Relaxed structures: Im-3m Ir3Ge7(100) on I4/mmm Gd2BiO2(001)

1 cell of Ir3Ge7(100) on 5 of Gd2BiO2(001), with [010] along [2-10]; the film is strained by +0.1% and +0.1% in the plane and +0.2% along its normal. The learned potential PET-MAD placed the film on the substrate, for up to three pairs of terminations. DFT then relaxed up to 6 Å on each side of the interface, with the rest of the substrate held and the rest of the film rigid, and the same atoms of each slab alone.

The interface (10 Bi, 20 Gd, 42 Ge, 18 Ir and 20 O atoms), relaxed in r2SCAN+rVV10:
110
Lattice="3.8821 7.7642 0 -7.7642 3.8821 0 0 0 40.32" pbc="T T F"
Bi -3.891 3.882 7.237
Bi -0.009 3.882 7.237
Bi -3.891 7.764 7.237
Bi -0.009 7.764 7.237
Bi 3.873 7.764 7.237
Gd -1.952 1.942 9.701
Gd -5.835 5.824 9.701
Gd -1.952 5.824 9.701
Gd 1.93 5.824 9.701
Gd -1.952 9.706 9.701
O -0.009 1.942 10.805
O -5.832 3.883 10.805
O -1.95 3.883 10.805
O 1.932 3.883 10.805
O -3.891 5.825 10.805
O -0.009 5.825 10.805
O -1.95 7.765 10.805
O 1.932 7.765 10.805
O -3.891 9.707 10.805
O -0.009 9.707 10.805
Gd -3.893 3.885 11.883
Gd -0.011 3.885 11.883
Gd -3.893 7.767 11.883
Gd -0.011 7.767 11.883
Gd 3.871 7.767 11.883
Bi -1.941 1.941 14.084
Bi -5.823 5.823 14.084
Bi -1.941 5.823 14.084
Bi 1.941 5.823 14.084
Bi -1.941 9.705 14.084
Gd -7.714 3.912 16.338
Gd -3.944 3.868 16.339
Gd -0.028 3.945 16.339
Gd 0.016 7.715 16.339
Gd -3.887 7.77 16.291
O 0.032 1.98 17.431
O -1.979 3.927 17.431
O 1.926 3.903 17.393
O -3.902 5.821 17.396
O 1.967 7.734 17.43
O -1.938 7.756 17.398
O -3.873 9.721 17.394
O -0.044 9.68 17.43
O -5.829 3.889 17.632
O -0.006 5.829 17.632
Gd -1.948 1.948 18.446
Gd 2.039 5.771 18.603
Gd -5.771 5.935 18.605
Gd -2.05 5.887 18.607
Gd -2.006 9.611 18.604
Ir -3.904 7.776 20.588
Ge -0.073 2.639 20.852
Ge -2.645 3.827 20.851
Ge 2.602 7.839 20.855
Ge 0.047 9.035 20.852
Ge 1.923 4.844 21.802
Ge -4.854 5.84 21.803
Ge -1.966 6.828 21.801
Ge -2.955 9.715 21.798
Ir -4.637 3.257 22.21
Ir -7.054 4.532 22.212
Ir -0.662 4.626 22.21
Ir 0.614 7.043 22.212
Ir -3.906 7.776 23.446
Ge 0 2.624 23.578
Ge -2.636 3.92 23.578
Ge 2.589 7.752 23.579
Ge -0.049 9.046 23.578
Ge -5.846 3.895 24.318
Ge -0.026 5.835 24.318
Ir -1.966 1.954 25.046
Ge -3.278 5.889 24.967
Ge -5.794 7.146 24.967
Ge -2.018 8.405 24.967
Ge -4.535 9.664 24.967
Ge -3.907 2.925 26.449
Ir -5.224 5.136 26.45
Ir 1.217 5.21 26.449
Ge -0.028 0.982 26.453
Ge -0.994 3.895 26.45
Ir -1.267 6.461 26.451
Ge 0.951 7.773 26.451
Ir -2.587 10.416 26.451
Ir -1.968 1.953 27.826
Ge -3.267 5.853 27.897
Ge -5.828 7.131 27.898
Ge -1.983 8.415 27.89
Ge -4.551 9.701 27.89
Ge -5.847 3.889 28.631
Ge -0.027 5.825 28.634
Ir -3.905 7.784 29.211
Ge 0.018 2.602 29.369
Ge -2.629 3.931 29.367
Ge 2.573 7.73 29.365
Ge -0.066 9.045 29.364
Ir -4.59 3.253 30.709
Ir -7.108 4.51 30.708
Ir -0.653 4.568 30.707
Ir 0.606 7.086 30.717
Ge -2.846 9.882 31.431
Ge 1.719 4.944 31.496
Ge -1.769 6.684 31.514
Ge -4.988 5.608 31.558
Ir -3.912 7.741 31.686
Ge -0.145 2.547 32.287
Ge -2.573 3.762 32.291
Ge 2.532 7.868 32.293
Ge 0.101 9.103 32.286
Ge -5.87 3.82 33.147
Ge -0.023 5.797 33.154

The strained slab of Im-3m Ir3Ge7(100) alone (42 Ge and 18 Ir atoms), relaxed in r2SCAN+rVV10:
60
Lattice="3.8821 7.7642 0 -7.7642 3.8821 0 0 0 25.6" pbc="T T F"
Ge -0.105 2.491 6.637
Ge -2.554 3.71 6.551
Ge 2.578 7.722 6.62
Ge 0.099 9.029 6.638
Ir -3.851 7.598 7.027
Ge -4.972 5.509 7.291
Ge -1.7 6.599 7.291
Ge 1.824 4.854 7.662
Ge -2.862 9.762 7.664
Ir -4.597 3.195 8.079
Ir -7.072 4.441 8.102
Ir -0.612 4.523 8.08
Ir 0.62 7.006 8.102
Ge 0.033 2.555 9.443
Ge -2.621 3.908 9.396
Ge -0.049 8.998 9.444
Ge 2.577 7.726 9.461
Ir -3.931 7.84 9.491
Ge -5.819 3.879 10.181
Ge -0.044 5.804 10.182
Ir -1.97 1.957 10.934
Ge -3.281 5.896 10.909
Ge -5.803 7.153 10.936
Ge -2.021 8.417 10.935
Ge -4.552 9.701 10.95
Ge -0.032 0.987 12.364
Ge -3.911 2.929 12.36
Ge -0.999 3.899 12.362
Ir -5.228 5.141 12.361
Ir 1.213 5.214 12.36
Ir -1.272 6.465 12.363
Ge 0.947 7.777 12.362
Ir -2.592 10.421 12.362
Ir -1.973 1.957 13.738
Ge -3.272 5.857 13.809
Ge -5.833 7.135 13.809
Ge -1.987 8.42 13.801
Ge -4.556 9.705 13.801
Ge -5.852 3.893 14.542
Ge -0.031 5.83 14.546
Ir -3.909 7.789 15.123
Ge 0.014 2.606 15.28
Ge -2.634 3.936 15.279
Ge 2.568 7.734 15.276
Ge -0.071 9.049 15.276
Ir -4.595 3.257 16.62
Ir -7.113 4.514 16.619
Ir -0.658 4.572 16.618
Ir 0.601 7.091 16.628
Ge -2.85 9.887 17.342
Ge 1.714 4.948 17.407
Ge -1.774 6.688 17.425
Ge -4.992 5.613 17.47
Ir -3.916 7.746 17.597
Ge -0.15 2.552 18.198
Ge -2.578 3.767 18.202
Ge 2.527 7.872 18.204
Ge 0.096 9.108 18.198
Ge -5.874 3.824 19.058
Ge -0.028 5.802 19.066

The interface (10 Bi, 20 Gd, 42 Ge, 18 Ir and 20 O atoms), relaxed in r2SCAN+rVV10:
110
Lattice="3.8821 7.7642 0 -7.7642 3.8821 0 0 0 40.32" pbc="T T F"
Bi -3.891 3.882 7.124
Bi -0.009 3.882 7.124
Bi -3.891 7.764 7.124
Bi -0.009 7.764 7.124
Bi 3.873 7.764 7.124
Gd -1.952 1.942 9.587
Gd -5.835 5.824 9.587
Gd -1.952 5.824 9.587
Gd 1.93 5.824 9.587
Gd -1.952 9.706 9.587
O -0.009 1.942 10.692
O -5.832 3.883 10.691
O -1.95 3.883 10.691
O 1.932 3.883 10.691
O -3.891 5.825 10.692
O -0.009 5.825 10.692
O -1.95 7.765 10.691
O 1.932 7.765 10.691
O -3.891 9.707 10.692
O -0.009 9.707 10.692
Gd -3.893 3.885 11.77
Gd -0.011 3.885 11.77
Gd -3.893 7.767 11.77
Gd -0.011 7.767 11.77
Gd 3.871 7.767 11.77
Bi -1.941 1.941 13.97
Bi -5.823 5.823 13.97
Bi -1.941 5.823 13.97
Bi 1.941 5.823 13.97
Bi -1.941 9.705 13.97
Gd -0.052 0.041 16.227
Gd -3.93 3.904 16.174
Gd 0.043 3.874 16.175
Gd -3.914 7.764 16.176
Gd 0.031 7.811 16.205
O -1.94 3.882 17.19
O -5.862 3.922 17.336
O 0.03 5.842 17.29
O -3.915 5.852 17.313
O -1.947 7.774 17.281
O -3.945 9.719 17.311
O -3.896 1.973 17.352
O 0.011 1.964 17.367
O -5.823 7.758 17.398
O 1.927 7.806 17.479
Gd -1.914 5.788 18.342
Gd -1.999 9.71 18.366
Gd -1.917 2.083 18.475
Gd -5.83 5.822 18.533
Gd 1.913 5.814 18.47
Ge -3.541 4.207 20.189
Ir -0.774 3.725 20.781
Ge -7.16 3.817 20.8
Ge -1.881 7.514 20.869
Ge -4.346 8.733 20.86
Ge -0.834 9.939 21.053
Ge 0.431 5.751 21.401
Ge -1.584 1.642 21.94
Ge 1.272 2.69 21.903
Ir 2.616 6.826 22.238
Ir -5.101 4.3 22.34
Ir -3.867 6.778 22.317
Ir 0.131 8.087 22.329
Ge -2.427 4.676 22.38
Ir -0.634 3.455 23.618
Ge -4.447 2.306 23.744
Ge -7.071 3.564 23.657
Ge -1.858 7.426 23.7
Ge -4.522 8.766 23.666
Ge -4.515 5.513 24.439
Ge 1.352 7.402 24.396
Ge 0.04 1.601 25.105
Ge 1.28 4.165 25.07
Ge -1.215 5.432 25.109
Ge -2.499 2.887 25.152
Ir -2.549 9.365 25.182
Ge -5.452 3.536 26.573
Ir -3.24 4.851 26.572
Ir -5.725 6.102 26.574
Ir 0.719 6.175 26.574
Ge -3.507 7.414 26.574
Ge -0.603 8.388 26.576
Ir 1.965 8.659 26.573
Ge -4.482 10.33 26.572
Ge 0.037 1.613 28.023
Ge -2.518 2.89 28.025
Ge 1.319 4.175 28.02
Ge -1.24 5.454 28.02
Ir -2.544 9.358 27.956
Ge 1.339 7.41 28.744
Ge -4.483 5.469 28.753
Ir -0.598 3.538 29.349
Ge -4.445 2.254 29.492
Ge -7.079 3.572 29.491
Ge -1.886 7.375 29.488
Ge -4.522 8.692 29.488
Ir -5.11 4.221 30.829
Ir -3.856 6.73 30.831
Ir 2.592 6.789 30.826
Ir 0.088 8.039 30.822
Ge -1.67 1.397 31.514
Ge 0.465 5.656 31.489
Ge -6.227 6.342 31.639
Ge -2.74 4.601 31.655
Ir -0.601 3.526 31.839
Ge -1.912 7.49 32.389
Ge -4.38 8.748 32.388
Ge -0.7 9.961 32.392
Ge -3.163 11.199 32.4
Ge -4.495 5.456 33.283

The strained slab of Im-3m Ir3Ge7(100) alone (42 Ge and 18 Ir atoms), relaxed in r2SCAN+rVV10:
60
Lattice="3.8821 7.7642 0 -7.7642 3.8821 0 0 0 26.88" pbc="T T F"
Ge -2.472 2.974 6.728
Ge -1.904 7.577 7.823
Ge -7.043 3.68 7.888
Ge -4.52 8.78 7.903
Ge -0.805 10.049 7.931
Ir -0.665 3.723 7.986
Ge 0.453 5.835 8.401
Ge -6.387 6.539 8.967
Ge -1.568 1.623 9.093
Ge -2.593 4.675 9.143
Ir 2.602 6.885 9.325
Ir 0.135 8.144 9.347
Ir -5.101 4.356 9.39
Ir -3.851 6.83 9.358
Ge -4.461 2.34 10.72
Ir -0.672 3.515 10.655
Ge -7.072 3.609 10.706
Ge -1.863 7.494 10.675
Ge -4.522 8.797 10.688
Ge 1.302 7.444 11.424
Ge -4.509 5.574 11.459
Ge 0.01 1.664 12.147
Ge 1.246 4.213 12.122
Ge -1.26 5.482 12.106
Ge -2.538 2.946 12.18
Ir -2.558 9.413 12.211
Ge -5.476 3.592 13.604
Ir -3.264 4.906 13.603
Ir -5.749 6.157 13.605
Ir 0.696 6.231 13.604
Ge -3.53 7.469 13.605
Ge -0.627 8.443 13.606
Ir 1.941 8.715 13.603
Ge -4.506 10.385 13.603
Ir -2.567 9.414 14.986
Ge 0.014 1.668 15.054
Ge -2.541 2.946 15.055
Ge 1.295 4.23 15.051
Ge -1.264 5.509 15.051
Ge -4.506 5.525 15.784
Ge 1.316 7.466 15.775
Ir -0.622 3.593 16.38
Ge -4.468 2.31 16.523
Ge -7.102 3.628 16.522
Ge -1.91 7.431 16.519
Ge -4.545 8.748 16.519
Ir -5.133 4.277 17.86
Ir -3.879 6.785 17.862
Ir 2.569 6.845 17.857
Ir 0.065 8.095 17.853
Ge -1.693 1.453 18.545
Ge 0.441 5.712 18.52
Ge -2.764 4.657 18.686
Ge -6.25 6.398 18.669
Ir -0.625 3.581 18.87
Ge -1.936 7.546 19.42
Ge -4.403 8.803 19.419
Ge -0.723 10.017 19.422
Ge -3.187 11.255 19.43
Ge -4.519 5.512 20.314

The interface (10 Bi, 20 Gd, 42 Ge, 18 Ir and 20 O atoms), relaxed in r2SCAN+rVV10:
110
Lattice="3.8821 7.7642 0 -7.7642 3.8821 0 0 0 38.4" pbc="T T F"
Bi -3.891 3.882 6.529
Bi -0.009 3.882 6.529
Bi -3.891 7.764 6.529
Bi -0.009 7.764 6.529
Bi 3.873 7.764 6.529
Gd -1.952 1.942 8.992
Gd -5.835 5.824 8.992
Gd -1.952 5.824 8.992
Gd 1.93 5.824 8.992
Gd -1.952 9.706 8.992
O -0.009 1.942 10.097
O -5.832 3.883 10.096
O -1.95 3.883 10.096
O 1.932 3.883 10.096
O -3.891 5.825 10.097
O -0.009 5.825 10.097
O -1.95 7.765 10.096
O 1.932 7.765 10.096
O -3.891 9.707 10.097
O -0.009 9.707 10.097
Gd -3.893 3.885 11.175
Gd -0.011 3.885 11.175
Gd -3.893 7.767 11.175
Gd -0.011 7.767 11.175
Gd 3.871 7.767 11.175
Bi -1.941 1.941 13.376
Bi -5.823 5.823 13.376
Bi -1.941 5.823 13.376
Bi 1.941 5.823 13.376
Bi -1.941 9.705 13.376
Gd 0.005 0.026 15.569
Gd -3.846 3.919 15.58
Gd -0.028 3.914 15.599
Gd -3.839 7.792 15.566
Gd -0.019 7.76 15.588
O -3.879 1.961 16.669
O -0.026 1.961 16.729
O -5.796 3.913 16.699
O 1.948 3.919 16.69
O -3.837 5.876 16.723
O 1.926 7.779 16.706
O -3.852 9.721 16.684
O -1.931 3.921 16.795
O -0.011 5.836 16.804
O -1.927 7.766 16.801
Gd -5.821 5.861 17.74
Gd 1.988 5.849 17.785
Gd -1.896 9.73 17.84
Gd -1.999 1.929 17.859
Gd -1.945 5.842 17.93
Ge -3.841 4.066 19.605
Ge -3.93 11.358 19.668
Ge -4.114 8.002 20.299
Ge -0.3 2.928 20.385
Ir -0.314 9.467 20.425
Ge 0.813 5.48 20.483
Ge -5.61 5.682 20.649
Ge 1.768 8.289 20.861
Ge -1.353 7.399 21.366
Ge -2.331 10.291 21.644
Ir 2.89 6.107 21.791
Ir 0.246 0.855 21.922
Ir -1.082 4.843 21.908
Ir -3.52 6.064 21.926
Ge -3.189 3.447 21.957
Ge -4.27 8.041 23.24
Ir -0.489 9.409 23.25
Ge -0.431 2.838 23.276
Ge -5.539 5.419 23.342
Ge 0.925 5.507 23.257
Ge 3.421 7.41 23.984
Ge -2.329 5.491 24.053
Ge -2.408 2.209 24.72
Ge 0.193 7.47 24.661
Ge -2.358 8.697 24.706
Ge -4.951 3.494 24.769
Ir 1.524 3.534 24.765
Ge 0.552 1.582 26.168
Ir -2.986 4.225 26.168
Ge -0.423 4.497 26.166
Ge 2.489 5.468 26.167
Ge -4.309 6.437 26.17
Ir -1.741 6.709 26.167
Ir 2.216 8.034 26.168
Ir -3.064 10.665 26.166
Ge -2.393 2.22 27.622
Ge -4.945 3.496 27.621
Ir 1.515 3.527 27.555
Ge 0.213 7.434 27.627
Ge -2.334 8.707 27.626
Ge -2.365 5.46 28.332
Ge 3.458 7.403 28.334
Ir -0.423 9.353 28.969
Ge -0.462 2.863 29.076
Ge -5.589 5.427 29.075
Ge 0.858 5.499 29.081
Ge -4.269 8.062 29.077
Ir 0.2 0.889 30.407
Ir -1.119 4.84 30.409
Ir -3.612 6.086 30.403
Ir 2.836 6.157 30.406
Ge -3.243 3.704 31.103
Ge -1.492 7.208 31.133
Ge 1.707 8.275 31.118
Ge -2.55 10.408 31.11
Ir -0.424 9.334 31.475
Ge -0.33 2.907 31.948
Ge -4.387 8.021 31.95
Ge 0.894 5.396 31.974
Ge -5.614 5.513 31.957

The strained slab of Im-3m Ir3Ge7(100) alone (42 Ge and 18 Ir atoms), relaxed in r2SCAN+rVV10:
60
Lattice="3.8821 7.7642 0 -7.7642 3.8821 0 0 0 25.92" pbc="T T F"
Ge -5.321 3.316 6.641
Ge 3.654 7.399 7.103
Ge -4.338 8.04 7.648
Ge -0.318 2.839 7.684
Ge 0.88 5.528 7.754
Ge -5.637 5.62 7.854
Ir -0.523 9.318 7.951
Ge -1.536 7.144 8.236
Ge -3.232 3.59 8.819
Ge 1.526 8.39 9.026
Ir -1.084 4.816 9.236
Ir -3.574 6.048 9.241
Ge -2.411 10.271 9.216
Ir 0.208 0.866 9.338
Ir 2.849 6.165 9.282
Ge -0.4 2.889 10.616
Ge 0.872 5.495 10.601
Ge -4.261 8.039 10.568
Ir -0.372 9.44 10.594
Ge -5.558 5.439 10.653
Ge -2.322 5.513 11.336
Ge 3.451 7.428 11.409
Ge -2.348 2.272 12.086
Ge -4.905 3.529 12.12
Ir 1.556 3.559 12.138
Ge 0.239 7.505 12.071
Ge -2.307 8.745 12.076
Ge 0.58 1.617 13.54
Ir -2.958 4.261 13.54
Ge -0.396 4.533 13.539
Ge 2.517 5.503 13.54
Ge -4.281 6.473 13.542
Ir -1.713 6.745 13.539
Ir 2.243 8.069 13.541
Ir -3.036 10.7 13.539
Ir 1.542 3.562 14.928
Ge -2.365 2.256 14.994
Ge -4.917 3.532 14.994
Ge 0.241 7.47 14.999
Ge -2.306 8.743 14.998
Ge -2.337 5.496 15.705
Ge 3.486 7.438 15.706
Ir -0.396 9.389 16.341
Ge -0.435 2.898 16.448
Ge -5.561 5.463 16.448
Ge -4.241 8.098 16.45
Ge 0.885 5.534 16.454
Ir 0.228 0.924 17.78
Ir -1.091 4.875 17.782
Ir -3.584 6.121 17.775
Ir 2.864 6.192 17.779
Ge -3.215 3.739 18.476
Ge -1.464 7.243 18.506
Ge 1.734 8.31 18.49
Ge -2.523 10.444 18.483
Ir -0.397 9.369 18.847
Ge -0.303 2.942 19.32
Ge 0.921 5.432 19.347
Ge -5.586 5.549 19.329
Ge -4.359 8.057 19.322
